Relaxed crystal structures

LiAl3O(BO4)(BO3) (P21/m), relaxed in r2SCAN:
{"group": "P2_1/m", "cell": {"a": 9.659, "b": 5.517, "c": 4.317, "beta": 89.51}, "sites": [["Al", "2a", 0, 0, 0], ["Al", "2d", 0.5, 0, 0.5], ["Li", "2e", 0.2857, 0.25, 0.9933], ["Al", "2e", 0.7762, 0.25, 0.4771], ["B", "2e", 0.1252, 0.25, 0.4595], ["B", "2e", 0.5907, 0.25, 0.0928], ["O", "2e", 0.086, 0.25, 0.7652], ["O", "2e", 0.5912, 0.25, 0.7572], ["O", "2e", 0.4477, 0.25, 0.2476], ["O", "2e", 0.9166, 0.25, 0.1977], ["O", "4f", 0.1519, 0.0303, 0.3063], ["O", "4f", 0.6568, 0.0385, 0.246]]}

LiAl3O(BO4)(BO3) (Pmc21), relaxed in r2SCAN:
{"group": "Pmc2_1", "cell": {"a": 5.556, "b": 4.309, "c": 9.467}, "sites": [["Al", "4c", 0.7553, 0.7547, 0], ["Li", "2a", 0, 0.7339, 0.2785], ["Al", "2b", 0.5, 0.7565, 0.7235], ["B", "2a", 0, 0.1741, 0.0877], ["B", "2b", 0.5, 0.3443, 0.9026], ["O", "2a", 0, 0.5034, 0.078], ["O", "2a", 0, -0.0076, 0.4454], ["O", "4c", 0.2279, 0.0364, 0.1513], ["O", "2b", 0.5, 1.0105, 0.9062], ["O", "2b", 0.5, 0.4971, 0.5602], ["O", "4c", 0.2937, 0.5011, 0.8404]]}

BeAlBO4 (R3), relaxed in r2SCAN:
{"group": "R3", "cell": {"a": 12.339, "c": 8.193}, "sites": [["B", "9b", 0.196, 0.9893, 0.75], ["Be", "9b", 0.1935, 0.9769, 0.4179], ["Al", "9b", 0.194, 0.9842, 0.0844], ["B", "9b", 0.8041, 0.018, 0.247], ["Al", "9b", 0.8065, 0.0197, 0.5804], ["Be", "9b", 0.8049, 0.0094, 0.9155], ["O", "9b", 0.2122, 0.1156, 0.7595], ["O", "9b", 0.3225, 1.0032, 0.7488], ["O", "9b", 0.1259, 0.9192, 0.8953], ["O", "9b", 0.1279, 0.9256, 0.5954], ["O", "9b", 0.7816, 0.8869, 0.2589], ["O", "9b", 0.6806, 0.0102, 0.2472], ["O", "9b", 0.8704, 0.0709, 0.0929], ["O", "9b", 0.8787, 0.0916, 0.3923]]}

MgAlBO4 (Pnma), relaxed in r2SCAN:
{"group": "Pbnm", "cell": {"a": 4.418, "b": 9.448, "c": 5.573}, "sites": [["Mg", "4a", 0, 0, 0], ["Al", "4c", 0.9955, 0.2756, 0.25], ["B", "4c", 0.4339, 0.0977, 0.25], ["O", "4c", 0.757, 0.1048, 0.25], ["O", "4c", 0.19, 0.4493, 0.25], ["O", "8d", 0.281, 0.1716, 0.0404]]}

Li6CaB8O16 (P2), relaxed in r2SCAN:
{"group": "P2", "cell": {"a": 8.643, "b": 6.457, "c": 4.283, "beta": 89.98}, "sites": [["Ca", "1a", 0, 0.46, 0], ["Li", "1c", 0.5, 0.5244, 0], ["Li", "2e", 0.2256, 0.048, 0.51], ["Li", "1d", 0.5, 0.2476, 0.5], ["Li", "2e", 0.2548, 0.7814, -0.0045], ["B", "1a", 0, 0.0101, 0], ["B", "1c", 0.5, -0.0064, 0], ["B", "2e", 0.2601, 0.5035, 0.4914], ["B", "1b", 0, 0.7606, 0.5], ["B", "1d", 0.5, 0.7547, 0.5], ["B", "2e", 0.2627, 0.2484, -0.015], ["O", "2e", 0.1288, 0.1354, 0.1329], ["O", "2e", 0.3795, 0.116, 0.8438], ["O", "2e", 0.4228, 0.8742, 0.25], ["O", "2e", 0.0717, 0.8797, 0.7527], ["O", "2e", 0.378, 0.6275, 0.6514], ["O", "2e", 0.1317, 0.636, 0.3597], ["O", "2e", 0.1944, 0.3601, 0.7171], ["O", "2e", 0.3332, 0.384, 0.228]]}
